Relaxed structures: I-42d AgGaSe2(101) on I-42d AgAlSe2(101)

1 cell of AgGaSe2(101) on 1 of AgAlSe2(101), with [010] along [010]; the film is strained by −0.1% and −0.6% in the plane and +0.4% along its normal. The learned potential PET-MAD placed the film on the substrate, for up to three pairs of terminations. DFT then relaxed up to 6 Å on each side of the interface, with the rest of the substrate held and the rest of the film rigid, and the same atoms of each slab alone.

The interface (18 Ag, 8 Al, 10 Ga and 36 Se atoms), relaxed in r2SCAN+rVV10:
72
Lattice="5.9761 0 0 2.9881 6.2045 0 0 0 60.48" pbc="T T F"
Se 3.868 2.917 7.252
Ag 5.735 1.438 7.848
Ag 5.642 4.197 8.625
Se 1.631 0.427 9.112
Al 3.069 2.38 9.396
Se 7.713 4.245 10.175
Al 2.989 6.187 10.819
Se 4.474 1.778 11.274
Ag 5.976 3.775 12.12
Se 4.264 5.686 12.774
Ag 2.988 1.392 13.429
Se 7.47 3.408 14.275
Al 2.988 5.214 14.739
Se 4.7 0.92 15.393
Al 5.976 2.831 16.048
Se 4.482 4.637 16.512
Ag 2.988 0.448 17.357
Se 1.276 2.359 18.012
Ag 2.988 4.27 18.667
Se 4.482 0.082 19.512
Al 5.976 1.887 19.976
Se 4.7 3.798 20.631
Al 5.976 5.709 21.285
Se 1.494 1.311 21.749
Ag 2.975 3.332 22.579
Se 7.263 5.253 23.242
Ag 5.991 0.947 23.911
Se 4.488 2.965 24.721
Al 5.979 4.769 25.196
Se 1.721 0.472 25.871
Al 3.002 2.389 26.502
Se 7.482 4.193 26.958
Ag 5.948 0.014 27.82
Se 4.311 1.971 28.453
Ag 6.033 3.859 29.146
Se 4.51 5.855 29.921
Ga 3.018 1.472 30.429
Se 1.714 3.378 31.116
Ga 3.031 5.298 31.742
Se 4.523 0.92 32.227
Ag 5.989 2.923 33.086
Se 4.345 4.87 33.719
Ag 3.048 0.572 34.374
Se 1.541 2.563 35.201
Ga 3.04 4.387 35.693
Se 4.711 0.09 36.354
Ga 6.028 1.998 37.014
Se 4.529 3.822 37.506
Ag 6.036 5.813 38.333
Se 1.357 1.515 38.988
Ag 3.048 3.422 39.643
Se 7.517 5.413 40.469
Ga 6.028 1.032 40.962
Se 4.711 2.94 41.622
Ga 6.028 4.848 42.283
Se 1.54 0.467 42.775
Ag 3.048 2.458 43.602
Se 7.333 4.365 44.256
Ag 0.06 0.067 44.911
Se 4.529 2.058 45.738
Ga 6.028 3.882 46.23
Se 4.711 5.79 46.891
Ga 3.04 1.494 47.551
Se 7.517 3.317 48.044
Ag 3.046 5.321 48.908
Se 4.313 1.015 49.527
Ag 6.196 2.717 50.24
Se 4.67 4.809 50.924
Ga 3.036 0.574 51.552
Ga 2.685 4.454 52.144
Se 1.654 2.35 52.41
Se 4.631 0.012 53.228

The strained slab of I-42d AgGaSe2(101) alone (10 Ag, 10 Ga and 20 Se atoms), relaxed in r2SCAN+rVV10:
40
Lattice="5.9761 0 0 2.9881 6.2045 0 0 0 38.4" pbc="T T F"
Se 3.925 2.095 6.665
Ag 5.833 0.65 7.216
Ag 5.724 3.398 7.99
Se 4.67 5.804 8.508
Ga 3.124 1.566 8.835
Se 1.759 3.431 9.601
Ga 3.046 5.377 10.26
Se 4.529 0.984 10.742
Ag 6.046 2.971 11.561
Se 4.345 4.87 12.225
Ag 3.048 0.572 12.88
Se 1.541 2.563 13.707
Ga 3.04 4.387 14.199
Se 4.711 0.09 14.86
Ga 6.028 1.998 15.52
Se 4.529 3.822 16.012
Ag 6.036 5.813 16.839
Se 1.357 1.515 17.494
Ag 3.048 3.422 18.149
Se 7.517 5.413 18.975
Ga 6.028 1.032 19.468
Se 4.711 2.94 20.128
Ga 6.028 4.848 20.789
Se 1.54 0.467 21.281
Ag 3.048 2.458 22.108
Se 7.333 4.365 22.762
Ag 0.06 0.067 23.418
Se 4.529 2.058 24.244
Ga 6.028 3.882 24.736
Se 4.711 5.79 25.397
Ga 3.04 1.494 26.057
Se 7.517 3.317 26.55
Ag 3.046 5.321 27.414
Se 4.313 1.015 28.033
Ag 6.196 2.717 28.746
Se 4.67 4.809 29.43
Ga 3.036 0.574 30.058
Ga 2.685 4.454 30.65
Se 1.654 2.35 30.916
Se 4.631 0.012 31.734

The interface (18 Ag, 8 Al, 10 Ga and 36 Se atoms), relaxed in r2SCAN+rVV10:
72
Lattice="5.9761 0 0 2.9881 6.2045 0 0 0 60.48" pbc="T T F"
Se 1.581 0.528 7.248
Se 7.633 4.367 8.072
Al 2.615 2.254 8.356
Al 3.016 6.144 8.908
Se 4.627 1.885 9.495
Ag 6.149 3.979 10.201
Se 4.255 5.691 10.927
Ag 3 1.404 11.514
Se 7.47 3.408 12.418
Al 2.988 5.214 12.881
Se 4.7 0.92 13.536
Al 5.976 2.831 14.191
Se 4.482 4.637 14.654
Ag 2.988 0.448 15.5
Se 1.276 2.359 16.155
Ag 2.988 4.27 16.809
Se 4.482 0.082 17.655
Al 5.976 1.887 18.119
Se 4.7 3.798 18.773
Al 5.976 5.709 19.428
Se 1.494 1.311 19.892
Ag 2.988 3.326 20.738
Se 7.252 5.237 21.392
Ag 5.981 0.935 22.045
Se 4.485 2.953 22.884
Al 5.97 4.764 23.351
Se 1.707 0.47 24.017
Al 2.987 2.384 24.658
Se 7.475 4.193 25.11
Ag 5.945 0.015 25.973
Se 4.292 1.959 26.607
Ag 6.012 3.852 27.285
Se 4.496 5.849 28.077
Ga 3.004 1.466 28.588
Se 1.7 3.379 29.26
Ga 3.016 5.296 29.896
Se 4.505 0.911 30.384
Ag 5.975 2.92 31.225
Se 4.327 4.859 31.874
Ag 3.018 0.579 32.525
Se 1.514 2.572 33.351
Ga 3.013 4.396 33.843
Se 4.684 0.099 34.504
Ga 6.001 2.007 35.164
Se 4.502 3.831 35.656
Ag 6.01 5.822 36.483
Se 1.33 1.524 37.138
Ag 3.022 3.431 37.793
Se 7.49 5.422 38.619
Ga 6.001 1.041 39.112
Se 4.684 2.949 39.772
Ga 6.001 4.857 40.433
Se 1.514 0.476 40.925
Ag 3.022 2.467 41.752
Se 7.306 4.374 42.407
Ag 6.01 0.076 43.062
Se 4.502 2.067 43.888
Ga 6.001 3.891 44.38
Se 4.684 5.799 45.041
Ga 3.013 1.503 45.701
Se 7.49 3.326 46.194
Ag 3.022 5.317 47.02
Se 4.318 1.019 47.675
Ag 6.01 2.926 48.33
Se 4.5 4.911 49.16
Ga 3.013 0.52 49.638
Se 1.726 2.468 50.292
Ga 3.09 4.332 51.063
Se 4.633 0.093 51.393
Ag 5.69 2.5 51.906
Ag 5.798 5.244 52.687
Se 3.89 3.798 53.232

The strained slab of I-42d AgGaSe2(101) alone (10 Ag, 10 Ga and 20 Se atoms), relaxed in r2SCAN+rVV10:
40
Lattice="5.9761 0 0 2.9881 6.2045 0 0 0 38.4" pbc="T T F"
Se 4.606 5.883 6.667
Se 7.603 3.544 7.487
Ga 2.66 1.441 7.753
Ga 3.009 5.319 8.343
Se 4.644 1.084 8.971
Ag 6.171 3.178 9.658
Se 4.285 4.877 10.368
Ag 3.022 0.569 10.985
Se 1.514 2.572 11.852
Ga 3.013 4.396 12.344
Se 4.684 0.099 13.005
Ga 6.001 2.007 13.665
Se 4.502 3.831 14.157
Ag 6.01 5.822 14.984
Se 1.33 1.524 15.639
Ag 3.022 3.431 16.294
Se 7.49 5.422 17.12
Ga 6.001 1.041 17.613
Se 4.684 2.949 18.273
Ga 6.001 4.857 18.933
Se 1.514 0.476 19.426
Ag 3.022 2.467 20.252
Se 7.306 4.374 20.907
Ag 6.01 0.076 21.562
Se 4.502 2.067 22.389
Ga 6.001 3.891 22.881
Se 4.684 5.799 23.542
Ga 3.013 1.503 24.202
Se 7.49 3.326 24.695
Ag 3.022 5.317 25.521
Se 4.318 1.019 26.176
Ag 6.01 2.926 26.831
Se 4.5 4.911 27.661
Ga 3.013 0.52 28.139
Se 1.726 2.468 28.792
Ga 3.09 4.332 29.563
Se 4.633 0.093 29.893
Ag 5.69 2.5 30.407
Ag 5.798 5.244 31.188
Se 3.89 3.798 31.733

The interface (18 Ag, 8 Al, 10 Ga and 36 Se atoms), relaxed in r2SCAN+rVV10:
72
Lattice="5.9761 0 0 2.9881 6.2045 0 0 0 60.48" pbc="T T F"
Se 3.868 2.917 7.183
Ag 5.735 1.438 7.779
Ag 5.642 4.197 8.556
Se 1.631 0.427 9.043
Al 3.069 2.38 9.327
Se 7.713 4.245 10.106
Al 2.989 6.187 10.751
Se 4.474 1.778 11.206
Ag 5.976 3.775 12.051
Se 4.264 5.686 12.706
Ag 2.988 1.392 13.361
Se 7.47 3.408 14.206
Al 2.988 5.214 14.67
Se 4.7 0.92 15.325
Al 5.976 2.831 15.979
Se 4.482 4.637 16.443
Ag 2.988 0.448 17.289
Se 1.276 2.359 17.943
Ag 2.988 4.27 18.598
Se 4.482 0.082 19.444
Al 5.976 1.887 19.907
Se 4.7 3.798 20.562
Al 5.976 5.709 21.217
Se 1.494 1.311 21.68
Ag 2.925 3.366 22.47
Se 7.261 5.287 23.196
Ag 6.029 0.982 23.879
Se 4.46 3 24.601
Al 5.937 4.808 25.127
Se 1.654 0.441 25.875
Al 3.017 2.306 26.361
Se 7.508 4.183 26.912
Se 4.508 1.634 28.176
Ga 5.994 3.528 28.747
Se 4.585 5.399 29.197
Ga 2.916 1.023 29.981
Se 1.452 2.856 30.55
Ag 3.06 4.851 31.219
Se 4.27 0.518 31.916
Ag 5.882 2.442 32.644
Se 4.452 4.492 33.419
Ga 2.964 0.111 33.911
Se 1.647 2.019 34.572
Ga 2.964 3.927 35.233
Se 7.44 5.75 35.725
Ag 5.96 1.537 36.551
Se 4.268 3.444 37.206
Ag 5.96 5.35 37.861
Se 1.464 1.137 38.688
Ga 2.964 2.961 39.18
Se 7.623 4.869 39.841
Ga 5.952 0.572 40.501
Se 4.452 2.396 40.993
Ag 5.96 4.387 41.82
Se 1.28 0.089 42.475
Ag 2.972 1.995 43.13
Se 7.441 3.987 43.957
Ga 2.964 5.811 44.449
Se 4.635 1.514 45.109
Ga 5.952 3.422 45.77
Se 4.452 5.245 46.262
Ag 2.972 1.032 47.089
Se 7.256 2.939 47.743
Ag 2.972 4.845 48.399
Se 4.45 0.626 49.229
Ga 5.952 2.439 49.707
Se 4.665 4.387 50.36
Ga 3.04 0.047 51.131
Se 1.596 2.013 51.461
Ag 2.652 4.42 51.975
Ag 5.749 0.959 52.756
Se 6.829 5.718 53.301
